Relaxed structures: amorphous Sb30Ge29Te22Se19

A learned potential made each cell by melting and quenching, and DFT then relaxed it at 0 K.

A cell of the glass, with its volume free (29 Ge, 30 Sb, 19 Se and 22 Te atoms), relaxed in r2SCAN+rVV10:
100
Lattice="14.4273 0 0 0 14.4273 0 0 0 14.4273" pbc="T T T"
Te 4.744 4.942 0.052
Sb 2.149 8.362 0.149
Se 5.4 8.792 0.347
Se 8.708 10.622 0.406
Ge 11.661 13.558 0.414
Sb 1.034 13.557 0.841
Te 12.237 1.802 0.855
Ge 6.435 10.907 0.931
Ge 2.539 3.954 1.474
Ge 6.306 1.089 1.724
Sb 8.903 8.217 1.671
Ge 3.552 13.09 1.705
Sb 8.924 4.167 1.797
Te 11.554 9.015 2.119
Sb 0.207 1.475 2.443
Te 0.321 11.027 2.41
Se 1.806 6.171 2.512
Ge 10.26 1.993 2.727
Se 4.133 0.671 2.834
Sb 6.356 3.581 2.884
Sb 8.835 14.142 2.875
Sb 11.337 12.565 2.971
Sb 12.486 5.726 3.102
Sb 3.549 10.765 3.118
Se 6.186 11.239 3.255
Te 5.842 7.157 3.547
Ge 13.268 14.18 3.946
Sb 9.715 5.896 3.969
Ge 3.398 6.514 4.257
Ge 0.434 12.405 4.638
Sb 13.24 7.992 4.748
Se 13.249 3.806 4.806
Te 9.433 9.987 4.816
Ge 11.198 2.564 4.966
Te 2.96 12.467 5.286
Ge 7.104 3.086 5.354
Se 2.652 8.44 5.444
Te 3.353 4.357 5.706
Sb 8.545 14.16 5.783
Ge 11.075 12.267 5.932
Sb 5.897 0.856 6.127
Sb 7.022 6.977 6.068
Te 12.3 0.54 6.265
Sb 9.438 4.066 6.362
Sb 10.845 8.035 6.378
Sb 7.517 11.457 6.391
Ge 5.774 4.685 6.68
Te 13.668 11.441 6.785
Te 1.549 0.906 7.093
Te 14.263 6.657 7.098
Ge 11.93 5.226 7.653
Te 5.666 8.851 7.728
Ge 0.736 3.481 7.852
Sb 2.796 7.533 7.967
Se 5.323 12.658 8.212
Sb 9.613 11.33 8.332
Ge 12.736 8.615 8.448
Ge 14.165 13.762 8.535
Sb 9.332 1.338 8.606
Ge 6.646 1.6 8.59
Te 2.274 10.232 8.559
Se 12.798 3.075 8.669
Sb 8.134 8.702 9.235
Ge 3.252 0.958 9.28
Sb 5.784 4.068 9.263
Sb 8.48 5.093 9.307
Ge 8.758 13.384 9.814
Te 11.391 6.703 9.906
Ge 6.279 14.02 10.109
Te 2.22 3.496 10.23
Te 1.734 13.461 10.449
Se 0.94 7.234 10.606
Te 13.023 10.902 10.578
Sb 4.485 11.93 10.579
Ge 0.888 9.601 10.697
Sb 9.669 3.012 10.99
Ge 12.376 3.499 11.073
Se 4.575 7.629 11.096
Te 7.271 10.517 11.263
Se 10.497 13.35 11.466
Se 13.497 1.46 11.913
Se 6.417 1.94 12.143
Ge 12.991 5.867 12.07
Ge 1.064 2.646 12.452
Sb 2.821 6.285 12.536
Se 7.818 6.511 12.453
Ge 6.295 8.388 12.541
Se 10.851 8.937 12.53
Te 2.161 10.558 12.775
Te 2.848 0.955 13.34
Sb 13.509 12.015 13.266
Sb 8.567 1.954 13.587
Se 11.082 5.247 13.663
Ge 9.734 7.194 13.732
Sb 9.176 13.562 13.713
Ge 5.116 2.27 14.15
Se 0.697 4.352 14.079
Ge 12.555 9.548 14.123
Te 5.244 12.85 14.069
Se 14.063 7.684 14.189

A cell of the glass, with its volume free (29 Ge, 30 Sb, 19 Se and 22 Te atoms), relaxed in r2SCAN+rVV10:
100
Lattice="14.5097 0 0 0 14.5097 0 0 0 14.5097" pbc="T T T"
Ge 3.632 7.587 0.009
Ge 7.862 2.92 0.088
Ge 5.486 9.424 0.082
Te 10.003 14.227 0.093
Ge 13.559 10.454 0.386
Te 13.71 13.077 0.466
Ge 6.802 5.11 0.761
Te 5.621 13.527 0.852
Sb 13.289 2.428 1.018
Te 11.395 9.09 0.977
Sb 8.731 6.937 1.063
Sb 1.488 9.43 1.139
Se 4.181 2.746 1.664
Se 14.158 6.551 1.661
Sb 12.228 4.885 2.128
Ge 1.514 4.914 2.197
Te 6.609 10.373 2.272
Te 8.933 2.89 2.49
Ge 9.925 0.453 2.577
Se 3.507 6.51 2.628
Te 2.544 11.596 2.59
Sb 5.312 4.664 2.989
Se 1.491 0.581 3.092
Sb 11.046 10.71 3.322
Sb 14.139 13.295 3.28
Sb 7.28 7.895 3.411
Te 12.107 0.853 3.926
Se 13.367 9.673 3.956
Te 8.467 13.401 4.065
Sb 6.377 0.739 4.204
Ge 13.445 4.066 4.421
Ge 9.522 8.816 4.597
Ge 0.674 2.184 4.683
Sb 2.404 9.705 4.823
Se 2.762 3.329 5.028
Te 10.483 6.46 5.08
Te 0.23 6.314 5.165
Sb 7.943 2.746 5.743
Se 4.719 9.444 5.915
Se 11.821 12.361 5.934
Sb 4.946 13.496 5.979
Ge 13.584 10.752 6.113
Se 11.985 3.663 6.244
Se 8.809 10.194 6.494
Sb 1.484 11.824 6.523
Ge 1.445 4.545 6.711
Se 0.203 1.079 6.77
Sb 5.463 3.674 6.938
Ge 12.403 6.269 7.007
Se 7.005 6.889 7.156
Se 8.902 1.181 7.545
Sb 4.105 1.208 7.642
Ge 8.689 5.152 7.604
Sb 7.06 12.788 7.842
Te 12.83 9.047 7.937
Ge 10.816 11.014 7.912
Sb 11.904 0.224 8.034
Ge 14.127 3.207 8.012
Te 3.142 5.917 8.168
Ge 4.16 8.792 8.228
Sb 8.258 8.64 8.725
Sb 1.798 10.155 8.865
Se 10.571 5.859 9.253
Te 6.715 4.144 9.442
Sb 6.109 10.531 9.411
Te 13.841 13.084 9.37
Sb 5.778 0.076 9.727
Te 9.892 13.457 9.801
Se 11.944 2.214 9.911
Te 1.691 2.421 9.927
Te 3.109 12.495 9.913
Sb 8.144 1.736 10.002
Te 14.28 6.031 10.12
Ge 2.311 5.052 10.614
Sb 10.547 9.996 10.82
Ge 10.335 7.38 11.132
Te 7.783 6.94 11.623
Sb 12.092 12.939 11.565
Ge 12.53 4.526 11.666
Sb 7.11 12.124 11.675
Ge 12.647 1.003 11.834
Te 2.976 8.344 11.777
Sb 4.415 1.694 12.12
Ge 0.567 1.595 12.168
Te 13.837 10.143 12.19
Ge 3.034 12.39 12.508
Sb 14.474 7.344 12.649
Se 11.79 6.6 12.994
Se 9.696 3.512 13.102
Ge 1.846 10.322 13.091
Sb 9.135 10.737 13.198
Sb 6.851 0.646 13.414
Ge 14.288 3.605 13.351
Ge 5.212 11.682 13.487
Se 5.177 5.641 13.553
Sb 2.407 0.235 13.682
Ge 7.666 8.566 13.709
Ge 11.321 1.86 13.79
Ge 3.813 3.613 13.954
Se 1.734 4.936 14.072

A cell of the glass, with its volume free (29 Ge, 30 Sb, 19 Se and 22 Te atoms), relaxed in r2SCAN+rVV10:
100
Lattice="14.5253 0 0 0 14.5253 0 0 0 14.5253" pbc="T T T"
Se 8.119 6.359 0.074
Te 2.583 2.587 0.18
Ge 6.407 2.404 0.455
Te 13.534 11.715 0.566
Sb 9.835 4.489 0.85
Ge 1.626 12.212 0.841
Sb 3.101 8.191 1.212
Ge 13.4 14.275 1.211
Sb 5.102 0.229 1.432
Ge 6.118 6.175 1.431
Sb 11.595 7.174 1.41
Te 7.71 13.479 1.449
Sb 9.304 8.894 2.011
Sb 1.879 5.716 2.051
Ge 11.188 0.312 2.219
Ge 4.374 11.894 2.325
Ge 6.48 3.946 2.385
Sb 13.838 8.629 2.5
Se 2.268 10.513 2.616
Se 0.71 0.113 2.786
Te 12.269 2.703 2.899
Sb 5.001 7.72 3.413
Se 14.391 6.282 3.543
Te 10.559 11 3.474
Se 8.458 1.413 3.578
Sb 8.839 4.046 3.611
Te 6.306 10.456 3.662
Se 4.857 3.063 3.886
Te 8.628 7.364 4.415
Ge 12.248 9.362 4.539
Ge 13.927 1.271 4.55
Se 3.737 13.257 4.633
Sb 3.676 5.225 4.652
Te 11.987 13.748 5.041
Te 1.468 3.284 5.191
Sb 1.168 12.061 5.379
Se 2.071 8.09 5.474
Se 11.928 5.476 5.606
Se 8.302 13.116 5.565
Ge 10.886 7.613 5.71
Ge 5.054 11.576 5.737
Sb 9.53 0.905 5.922
Te 13.577 10.239 6.639
Sb 2.935 10.144 6.671
Ge 9.747 11.997 7.29
Te 7.164 2.354 7.426
Ge 0.691 4.431 7.411
Sb 4.739 5.439 7.433
Se 5.85 7.877 7.353
Ge 6.553 12.805 7.434
Sb 3.472 0.24 7.51
Ge 12.375 12.574 7.468
Sb 0.678 13.797 7.745
Ge 12.86 5.093 7.777
Sb 9.064 4.436 7.879
Sb 2.118 6.641 7.974
Se 7.762 10.727 8.078
Sb 11.454 2.813 8.169
Te 10.398 8.11 8.256
Se 3.596 2.498 8.817
Te 9.826 14.054 9.03
Ge 1.865 9.5 9.199
Ge 7.225 0.328 9.283
Se 4.001 12.849 9.324
Ge 12.452 6.949 9.429
Sb 1.166 2.914 9.612
Ge 1.689 12.064 9.572
Ge 5.819 7.826 9.77
Ge 14.19 8.657 10.291
Te 5.604 5.335 10.48
Sb 8.59 5.248 10.687
Te 1.686 5.46 10.675
Te 12.9 10.931 10.68
Sb 8.89 10.768 10.824
Ge 11.272 2.41 10.853
Te 3.612 8.66 10.97
Se 7.528 8.579 11.315
Sb 8.641 2.496 11.439
Ge 11.288 5.852 11.386
Se 12.895 3.996 11.706
Te 5.155 0.941 11.817
Se 7.307 12.711 11.772
Te 12.275 0.198 11.95
Sb 0.442 12.466 11.956
Sb 4.362 11.697 12.316
Ge 1.94 0.954 12.618
Te 14.437 7.879 12.884
Sb 4.806 3.473 13.127
Sb 11.66 7.938 13.123
Se 2.001 10.739 13.247
Ge 3.863 14.029 13.629
Ge 14.117 1.041 13.711
Te 9.813 10.541 13.691
Sb 0.937 4.854 13.933
Ge 7.565 11.778 14.007
Ge 8.707 2.387 14.111
Sb 9.974 0.035 14.288
Se 4.456 6.205 14.269
Te 5.526 10.197 14.444
Sb 13.006 3.393 14.495

A cell of the glass, with its volume free (29 Ge, 30 Sb, 19 Se and 22 Te atoms), relaxed in r2SCAN+rVV10:
100
Lattice="14.4717 0 0 0 14.4717 0 0 0 14.4717" pbc="T T T"
Sb 5.922 13.542 0.021
Ge 8.777 1.913 0.087
Te 12.478 4.569 0.064
Te 11.549 8.949 0.06
Ge 0.39 3.481 0.417
Ge 9.421 4.371 0.409
Ge 3.34 4.928 0.403
Sb 11.487 12.953 0.455
Sb 3.174 14.429 0.475
Ge 0.381 0.988 0.951
Sb 5.421 3.283 1.043
Sb 13.525 7.127 1.013
Sb 13.538 10.618 1.213
Sb 6.531 7.636 1.294
Te 8.072 10.778 1.526
Sb 7.565 0.511 2.015
Se 1.498 5.017 2
Te 4.013 10.035 1.953
Ge 5.753 11.912 2.076
Te 12.396 0.587 2.169
Ge 9.396 12.91 2.175
Se 3.529 1.744 2.571
Se 1.239 12.74 2.555
Ge 8.888 4.733 2.876
Te 8.982 7.357 2.985
Ge 6.468 4.287 3.311
Sb 5.001 6.522 3.538
Te 1.019 8.787 3.612
Ge 2.512 11.136 3.989
Se 5.522 13.019 4.322
Te 12.616 3.842 4.351
Sb 14.011 13.494 4.378
Ge 4.744 0.876 4.492
Sb 12.742 8.455 4.546
Se 0.882 1.747 4.734
Ge 12.485 11.203 4.697
Te 10.13 12.406 4.687
Te 8.996 1.441 4.821
Ge 10.055 3.941 4.975
Ge 6.601 2.521 5.07
Sb 7.112 7.153 5.438
Te 3.56 4.29 5.497
Te 6.821 9.948 5.49
Ge 2.679 0.704 5.996
Sb 1.187 5.715 5.986
Sb 2.635 8.185 5.956
Ge 13.703 2.475 6.368
Se 10.245 8.143 6.355
Te 1.701 12.801 6.495
Ge 4.302 11.529 6.576
Ge 13.447 9.032 7.1
Te 12.084 0.653 7.245
Sb 9.078 10.368 7.182
Se 12.567 11.279 7.195
Ge 6.306 3.243 7.429
Ge 9.922 3.467 7.498
Se 5.484 13.512 7.529
Se 7.98 4.977 7.927
Te 5.033 7.013 7.897
Se 1.212 9.257 7.892
Ge 4.136 4.357 8.198
Se 2.712 1.65 8.251
Ge 0.748 3.085 8.335
Ge 11.663 7.828 8.321
Te 11.941 5.217 8.363
Se 7.43 1.569 8.807
Te 1.308 5.606 8.791
Te 4.096 10.145 9.247
Se 8.193 8.934 9.279
Sb 0.39 13.142 9.681
Te 10.007 12.94 9.782
Ge 12.348 0.382 9.963
Sb 4.863 13.977 10.046
Ge 10.317 8.596 10.325
Ge 2.861 12.226 10.313
Se 14.187 2.446 10.399
Sb 7.911 3.459 10.544
Sb 6.158 6.765 10.537
Sb 13.673 10.726 10.744
Sb 6.499 11.636 10.698
Se 5.311 4.331 10.902
Se 13.561 7.431 11.184
Te 10.732 2.075 11.377
Sb 12.071 5.258 11.402
Ge 0.966 0.566 11.55
Se 9.862 6.649 11.697
Sb 3.872 8.199 11.667
Sb 10.941 10.962 11.681
Ge 8.388 13.429 12.039
Sb 3.304 1.516 12.431
Te 7.059 1.444 12.512
Sb 1.934 4.088 12.749
Sb 2.988 11.918 12.968
Sb 0.849 7.318 13.125
Sb 5.384 10.33 13.051
Se 13.863 0.22 13.289
Ge 10.186 0.301 13.31
Sb 0.618 10.275 13.259
Te 7.031 5.392 14.07
Se 3.878 7.237 14.43

A cell of the glass, with its volume free (29 Ge, 30 Sb, 19 Se and 22 Te atoms), relaxed in r2SCAN+rVV10:
100
Lattice="14.4428 0 0 0 14.4428 0 0 0 14.4428" pbc="T T T"
Sb 2.881 9.135 0.048
Se 7.554 14.41 0.247
Ge 13.64 2.711 0.311
Ge 8.38 12.067 0.29
Sb 7.947 7.386 0.475
Ge 6.132 3.189 0.82
Se 5.561 5.677 0.827
Sb 10.461 9.128 1.122
Te 6.598 10.232 1.126
Te 2.015 2.819 1.191
Te 3.742 13.055 1.332
Sb 9.88 1.071 1.586
Te 11.823 5.545 1.802
Sb 10.617 11.92 1.859
Sb 13.176 8.449 1.969
Te 8.357 3.336 2.483
Sb 13.669 13.533 2.459
Sb 2.01 0.427 2.705
Te 12.625 1.754 2.783
Te 0.684 10.523 2.903
Se 1.66 6.424 2.976
Ge 0.483 4.229 3.065
Te 7.845 6.316 3.545
Se 4.868 8.064 3.675
Sb 6.446 13.855 3.726
Ge 10.463 6.477 3.894
Se 4.729 4.335 4.13
Ge 7.626 9.297 4.138
Ge 4.099 0.612 4.394
Sb 3.645 10.356 4.36
Te 9.942 10.824 4.449
Ge 3.421 6.335 4.559
Sb 12.014 8.709 4.702
Se 12.896 13.095 4.874
Te 1.134 2.69 5.207
Ge 13.811 10.884 5.168
Sb 6.21 11.43 5.267
Se 7.53 1.017 5.549
Te 11.143 4.652 5.635
Ge 3.708 2.767 5.664
Te 2.814 13.256 5.808
Te 14.348 6.364 6.128
Sb 6.807 6.094 6.21
Ge 9.305 13.742 6.619
Ge 2.683 9.376 6.668
Ge 2.385 6.93 6.784
Te 8.013 8.618 6.762
Se 11.015 1.096 6.869
Sb 8.642 3.907 6.933
Ge 0.687 10.692 7.318
Sb 10.998 7.067 7.636
Se 11.563 11.88 7.742
Ge 6.396 0.721 7.775
Se 0.04 0.262 7.911
Ge 4.017 3.71 8.009
Sb 6.291 11.478 8.185
Ge 12.218 14.086 8.278
Sb 4.16 13.543 8.364
Ge 4.366 9.638 8.456
Ge 1.355 12.744 8.642
Se 6.282 2.981 8.693
Se 12.784 3.627 8.774
Sb 13.501 6.149 8.847
Se 14.005 9.288 8.89
Se 8.28 14.171 8.889
Se 2.639 2.033 9.098
Sb 9.028 5.631 9.147
Ge 2.999 5.956 9.106
Te 5.316 7.288 9.149
Se 10.421 9.042 9.532
Ge 12.304 10.828 9.91
Se 3.011 10.34 10.35
Sb 10.827 3.831 10.461
Te 11.636 0.27 10.78
Ge 14.413 0.63 10.845
Ge 2.221 8.044 10.84
Se 0.438 12.61 10.814
Sb 7.055 10.19 11.234
Te 5.361 14.237 11.31
Ge 4.821 4.233 11.37
Sb 2.945 2.255 11.699
Te 0.808 4.151 11.687
Ge 10.428 7.961 11.688
Sb 7.954 0.725 12.122
Sb 7.799 7.522 12.059
Sb 9.229 11.778 12.188
Sb 11.912 5.836 12.282
Se 4.285 7.95 12.508
Te 7.124 3.477 12.635
Sb 0.535 8.2 13.054
Ge 10.918 9.899 13.1
Sb 5.603 11.921 13.12
Ge 4.039 5.631 13.332
Te 13.155 11.196 13.44
Sb 2.734 11.79 13.36
Ge 11.924 13.567 13.36
Te 14.325 0.284 13.747
Te 10.624 2.513 13.739
Sb 1.404 5.606 14.019
Ge 10.024 5.208 14.261

A cell of the glass, with its volume free (29 Ge, 30 Sb, 19 Se and 22 Te atoms), relaxed in r2SCAN+rVV10:
100
Lattice="14.4584 0 0 0 14.4584 0 0 0 14.4584" pbc="T T T"
Ge 4.347 3.947 0.194
Ge 5.809 13.123 0.327
Sb 1.82 0.395 0.355
Sb 10.707 2.319 0.4
Sb 10.015 12.374 0.384
Se 8.468 4.768 0.613
Ge 4.788 9.486 0.685
Ge 2.48 2.719 1.51
Se 6.792 10.674 1.499
Ge 6.744 6.187 1.598
Se 0.263 3.913 1.67
Te 0.027 7.992 1.651
Sb 14.335 11.915 1.665
Te 9.741 8.63 1.831
Sb 13.717 0.271 1.912
Se 6.909 0.117 2.082
Sb 2.241 6.281 2.341
Se 5.139 4.674 2.496
Te 3.627 12.943 2.522
Ge 9.099 13.767 2.491
Te 3.984 8.528 2.958
Se 12.223 11.173 2.959
Sb 10.48 1.485 3.268
Ge 8.221 7.166 3.374
Sb 12.471 7.785 3.567
Te 12.011 5.012 3.691
Sb 1.729 11.202 3.74
Sb 6.287 11.033 4.034
Sb 2.954 2.551 4.164
Se 8.862 11.978 4.24
Sb 0.474 1.169 4.322
Ge 4.258 0.199 4.475
Sb 8.127 2.819 4.472
Sb 9.67 5.646 5.108
Ge 6.564 0.729 5.217
Te 7.152 8.644 5.291
Ge 1.277 13.298 5.291
Ge 12.374 10.669 5.399
Te 14.317 8.615 5.695
Te 0.59 4.811 5.977
Te 3.602 6.499 5.973
Ge 8.065 13.441 6.068
Sb 13.297 2.579 6.342
Se 3.297 13.754 6.494
Sb 10.425 8.414 6.641
Ge 4.73 4.192 6.845
Te 13.682 12.732 6.791
Sb 10.147 0.029 7.389
Sb 8.712 2.557 7.36
Se 6.79 11.885 7.36
Sb 5.964 1.52 7.709
Ge 2.319 3.734 7.724
Te 2.733 10.286 7.71
Sb 12.873 7.292 7.898
Te 10.723 11.121 7.874
Te 0.805 1.536 8.128
Se 7.825 5.974 8.08
Sb 2.416 7.394 8.474
Ge 0.481 11.329 8.704
Te 11.544 3.87 8.804
Ge 5.606 5.453 8.939
Ge 8.965 7.896 8.865
Ge 6.629 13.651 9.028
Ge 13.474 9.453 9.432
Se 4.705 7.547 9.704
Ge 9.094 13.674 9.83
Se 1.948 4.807 9.865
Se 12.801 0.174 9.958
Se 3.67 1.487 10.013
Se 7.692 9.556 10.033
Ge 13.587 2.546 10.162
Ge 9.569 11.13 10.199
Se 10.756 7.354 10.465
Ge 1.502 12.64 10.574
Sb 3.126 10.423 10.776
Se 5.346 12.66 10.775
Sb 7.789 2.259 10.942
Ge 11.496 9.649 10.969
Te 0.842 8.491 11.17
Ge 10.846 0.405 11.302
Sb 10.475 3.127 11.379
Te 6.116 4.526 11.37
Ge 3.334 3.334 11.571
Ge 3.463 14.147 11.633
Se 14.268 12.205 12.284
Se 13.233 5.381 12.472
Te 0.732 2.031 12.722
Sb 9.285 6.094 12.817
Te 8.022 13.384 13.114
Te 12.085 9.334 13.526
Ge 0.47 10.151 13.486
Sb 8.488 8.748 13.675
Te 4.738 1.111 13.79
Ge 0.501 4.448 13.802
Sb 5.915 7.475 13.837
Te 3.295 11.158 13.758
Sb 11.868 14.354 13.815
Sb 7.922 1.832 13.895
Te 2.526 6.24 13.918
Sb 11.743 6.539 14.299
